Relaxed surfaces of Ta3Ni4Sn4 (I-42m)

Miller indices refer to the conventional cell with roughly a = 5.9 Å, c = 11.8 Å. A slab's termination, or an adsorbate's site, needn't be the most stable one. Unless it was free, the lattice is the bulk crystal's, which may come from another functional.

A (102) slab with Cl added as an adsorbate (1 Cl, 16 Ni, 16 Sn and 12 Ta atoms), relaxed in RPBE with the first 22 atoms held:
45
Lattice="6.0349 0 0 0 16.9923 0 0 0 21.6776" pbc="T T F"
Sn 5.898 1.918 5.983
Sn 5.834 10.81 6.244
Sn 5.895 14.824 6.217
Ni 1.437 3.99 6.442
Ta 3.003 1.959 6.507
Sn 0.369 6.326 6.544
Ni 1.356 8.684 6.46
Ni 1.598 12.789 6.513
Ta 2.957 14.895 6.529
Ta 2.954 10.684 6.625
Ni 1.57 16.929 6.557
Ni 4.637 2.078 8.35
Sn 3.094 8.239 8.342
Ta 0.068 4.15 8.45
Sn 3.085 4.222 8.48
Ta 0.057 8.518 8.499
Ni 4.353 15.012 8.493
Ta 6.005 16.928 8.476
Ni 4.754 6.286 8.646
Ni 4.431 10.474 8.571
Sn 3.077 12.752 8.607
Sn 2.97 0.159 8.772
Sn 5.96 14.621 10.43
Ni 1.751 8.482 10.532
Sn 0.032 2.034 10.586
Ni 1.422 4.296 10.6
Ta 3.087 6.254 10.681
Sn 0.081 10.539 10.699
Ta 3.089 10.616 10.725
Ta 2.964 14.83 10.704
Ni 1.314 16.762 10.681
Sn 0.088 6.534 10.827
Ni 1.603 12.687 10.83
Ta 6.034 4.12 12.575
Sn 3.409 8.453 12.625
Ni 4.448 14.85 12.612
Ni 4.403 6.106 12.719
Ni 4.51 10.776 12.733
Ta 6.028 12.819 12.698
Ta 5.992 16.878 12.683
Sn 2.919 0.089 12.82
Ni 4.717 2.012 12.764
Sn 2.882 3.956 12.904
Sn 2.873 12.759 13.152
Cl 5.999 14.931 14.393

A (102) slab with Cl added as an adsorbate (1 Cl, 16 Ni, 16 Sn and 12 Ta atoms), relaxed in RPBE with the first 22 atoms held:
45
Lattice="6.0349 0 0 0 16.9923 0 0 0 21.6776" pbc="T T F"
Sn 5.898 1.918 5.983
Sn 5.834 10.81 6.244
Sn 5.895 14.824 6.217
Ni 1.437 3.99 6.442
Ta 3.003 1.959 6.507
Sn 0.369 6.326 6.544
Ni 1.356 8.684 6.46
Ni 1.598 12.789 6.513
Ta 2.957 14.895 6.529
Ta 2.954 10.684 6.625
Ni 1.57 16.929 6.557
Ni 4.637 2.078 8.35
Sn 3.094 8.239 8.342
Ta 0.068 4.15 8.45
Sn 3.085 4.222 8.48
Ta 0.057 8.518 8.499
Ni 4.353 15.012 8.493
Ta 6.005 16.928 8.476
Ni 4.754 6.286 8.646
Ni 4.431 10.474 8.571
Sn 3.077 12.752 8.607
Sn 2.97 0.159 8.772
Sn 5.997 14.605 10.399
Ni 1.731 8.487 10.529
Sn 0.029 2.024 10.595
Ni 1.409 4.295 10.6
Ta 3.073 6.282 10.665
Sn 0.071 10.55 10.699
Ta 3.089 10.612 10.734
Ta 2.995 14.829 10.705
Ni 1.345 16.753 10.674
Sn 0.08 6.512 10.807
Ni 1.631 12.687 10.832
Sn 3.027 3.809 12.551
Sn 3.379 8.434 12.644
Ni 4.61 14.82 12.615
Ta 6.001 4.123 12.669
Ni 4.414 6.09 12.714
Ni 4.457 10.769 12.738
Ta 0 12.802 12.672
Ta 0.023 16.826 12.669
Ni 4.774 1.953 12.823
Sn 2.969 16.966 12.914
Sn 2.894 12.852 13.198
Cl 5.913 5.443 14.649

A (102) slab with Cl added as an adsorbate (1 Cl, 16 Ni, 16 Sn and 12 Ta atoms), relaxed in RPBE with the first 22 atoms held:
45
Lattice="6.0349 0 0 0 16.9923 0 0 0 21.6776" pbc="T T F"
Sn 5.898 1.918 5.983
Sn 5.834 10.81 6.244
Sn 5.895 14.824 6.217
Ni 1.437 3.99 6.442
Ta 3.003 1.959 6.507
Sn 0.369 6.326 6.544
Ni 1.356 8.684 6.46
Ni 1.598 12.789 6.513
Ta 2.957 14.895 6.529
Ta 2.954 10.684 6.625
Ni 1.57 16.929 6.557
Ni 4.637 2.078 8.35
Sn 3.094 8.239 8.342
Ta 0.068 4.15 8.45
Sn 3.085 4.222 8.48
Ta 0.057 8.518 8.499
Ni 4.353 15.012 8.493
Ta 6.005 16.928 8.476
Ni 4.754 6.286 8.646
Ni 4.431 10.474 8.571
Sn 3.077 12.752 8.607
Sn 2.97 0.159 8.772
Sn 5.996 14.601 10.396
Ni 1.727 8.493 10.525
Sn 0.04 2.021 10.592
Ni 1.393 4.289 10.626
Ta 3.055 6.288 10.646
Sn 0.067 10.548 10.699
Ta 3.088 10.619 10.733
Ta 2.996 14.826 10.704
Ni 1.346 16.749 10.674
Sn 0.077 6.516 10.827
Ni 1.626 12.686 10.829
Sn 3.068 3.797 12.473
Sn 3.369 8.434 12.634
Ni 4.606 14.805 12.611
Ta 5.944 4.105 12.695
Ni 4.362 6.079 12.658
Ni 4.455 10.763 12.74
Ta 6.031 12.792 12.669
Ta 0.011 16.802 12.663
Ni 4.73 1.912 12.764
Sn 2.955 16.937 12.935
Sn 2.889 12.844 13.197
Cl 0.567 4.561 14.872

A (102) slab with OH added as an adsorbate (1 H, 16 Ni, 1 O, 16 Sn and 12 Ta atoms), relaxed in RPBE with the first 22 atoms held:
46
Lattice="6.0349 0 0 0 16.9923 0 0 0 21.6776" pbc="T T F"
Sn 5.898 1.918 5.983
Sn 5.834 10.81 6.244
Sn 5.895 14.824 6.217
Ni 1.437 3.99 6.442
Ta 3.003 1.959 6.507
Sn 0.369 6.326 6.544
Ni 1.356 8.684 6.46
Ni 1.598 12.789 6.513
Ta 2.957 14.895 6.529
Ta 2.954 10.684 6.625
Ni 1.57 16.929 6.557
Ni 4.637 2.078 8.35
Sn 3.094 8.239 8.342
Ta 0.068 4.15 8.45
Sn 3.085 4.222 8.48
Ta 0.057 8.518 8.499
Ni 4.353 15.012 8.493
Ta 6.005 16.928 8.476
Ni 4.754 6.286 8.646
Ni 4.431 10.474 8.571
Sn 3.077 12.752 8.607
Sn 2.97 0.159 8.772
Sn 5.998 14.605 10.397
Ni 1.725 8.492 10.526
Sn 0.038 2.024 10.588
Ni 1.404 4.283 10.629
Ta 3.058 6.292 10.651
Sn 0.067 10.549 10.699
Ta 3.088 10.619 10.732
Ta 2.996 14.828 10.704
Ni 1.349 16.754 10.673
Sn 0.079 6.508 10.824
Ni 1.627 12.688 10.83
Sn 3.102 3.784 12.423
Sn 3.369 8.437 12.635
Ni 4.607 14.809 12.612
Ta 5.969 4.101 12.725
Ni 4.362 6.082 12.662
Ni 4.455 10.767 12.74
Ta 6.03 12.795 12.669
Ta 0.018 16.806 12.664
Ni 4.756 1.921 12.788
Sn 2.97 16.958 12.92
Sn 2.89 12.848 13.197
O 0.69 4.424 14.458
H 0.598 3.873 15.25

A (102) slab (16 Ni, 16 Sn and 12 Ta atoms), relaxed in RPBE with the first 22 atoms held:
44
Lattice="6.0349 0 0 0 16.9923 0 0 0 21.6776" pbc="T T F"
Sn 5.898 1.918 5.983
Sn 5.834 10.81 6.244
Sn 5.895 14.824 6.217
Ni 1.437 3.99 6.442
Ta 3.003 1.959 6.507
Sn 0.369 6.326 6.544
Ni 1.356 8.684 6.46
Ni 1.598 12.789 6.513
Ta 2.957 14.895 6.529
Ta 2.954 10.684 6.625
Ni 1.57 16.929 6.557
Ni 4.637 2.078 8.35
Sn 3.094 8.239 8.342
Ta 0.068 4.15 8.45
Sn 3.085 4.222 8.48
Ta 0.057 8.518 8.499
Ni 4.353 15.012 8.493
Ta 6.005 16.928 8.476
Ni 4.754 6.286 8.646
Ni 4.431 10.474 8.571
Sn 3.077 12.752 8.607
Sn 2.97 0.159 8.772
Sn 5.988 14.613 10.404
Ni 1.735 8.487 10.53
Sn 0.054 2.022 10.573
Ni 1.412 4.297 10.605
Ta 3.073 6.254 10.679
Sn 0.068 10.551 10.7
Ta 3.084 10.623 10.726
Ta 2.986 14.837 10.702
Ni 1.335 16.754 10.684
Sn 0.076 6.533 10.835
Ni 1.62 12.694 10.829
Ta 5.975 4.092 12.554
Sn 3.386 8.448 12.63
Ni 4.587 14.836 12.619
Ta 5.98 16.868 12.649
Ni 4.621 1.983 12.675
Ni 4.371 6.091 12.718
Ni 4.448 10.785 12.735
Ta 6.019 12.814 12.669
Sn 2.818 3.962 12.937
Sn 2.883 16.941 12.959
Sn 2.877 12.858 13.198
